Relaxed structures: P63/mmc Zr(10-11) on P42/mnm TiO2(110)

4 cells of Zr(10-11) on 4 of TiO2(110), with [1-210] along [1-10]; the film is strained by +1.0% and +0.2% in the plane and −0.6% along its normal. The learned potential PET-MAD placed the film on the substrate, for up to three pairs of terminations. DFT then relaxed up to 6 Å on each side of the interface, with the rest of the substrate held and the rest of the film rigid, and the same atoms of each slab alone.

The strained slab of P63/mmc Zr(10-11) alone (Zr40), relaxed in r2SCAN+rVV10:
40
Lattice="0 6.4877 0 -11.8296 0 0 0 0 23.04" pbc="T T F"
Zr -4.38 0.007 6.55
Zr -10.291 1.638 6.548
Zr -4.377 3.254 6.548
Zr -10.295 4.883 6.549
Zr -1.143 0.016 6.936
Zr -7.056 1.634 6.94
Zr -1.141 3.264 6.939
Zr -7.057 4.879 6.935
Zr -9.01 0.006 8.847
Zr -3.095 1.64 8.846
Zr -9.01 3.251 8.846
Zr -3.095 4.885 8.848
Zr -5.811 0.019 9.283
Zr -11.726 1.635 9.282
Zr -5.81 3.265 9.282
Zr -11.725 4.88 9.283
Zr -1.698 0.016 11.316
Zr -7.613 1.638 11.316
Zr -1.698 3.26 11.316
Zr -7.613 4.882 11.316
Zr -10.344 0.016 11.723
Zr -4.429 1.638 11.723
Zr -10.344 3.26 11.723
Zr -4.429 4.882 11.723
Zr -6.273 0.011 13.741
Zr -0.358 1.633 13.741
Zr -6.273 3.255 13.741
Zr -0.358 4.877 13.741
Zr -3.072 0.014 14.228
Zr -8.987 1.636 14.228
Zr -3.072 3.258 14.228
Zr -8.987 4.88 14.228
Zr -10.991 0.009 16.096
Zr -5.076 1.631 16.096
Zr -10.991 3.253 16.096
Zr -5.076 4.874 16.096
Zr -7.721 0.01 16.486
Zr -1.806 1.632 16.486
Zr -7.721 3.254 16.486
Zr -1.806 4.876 16.486
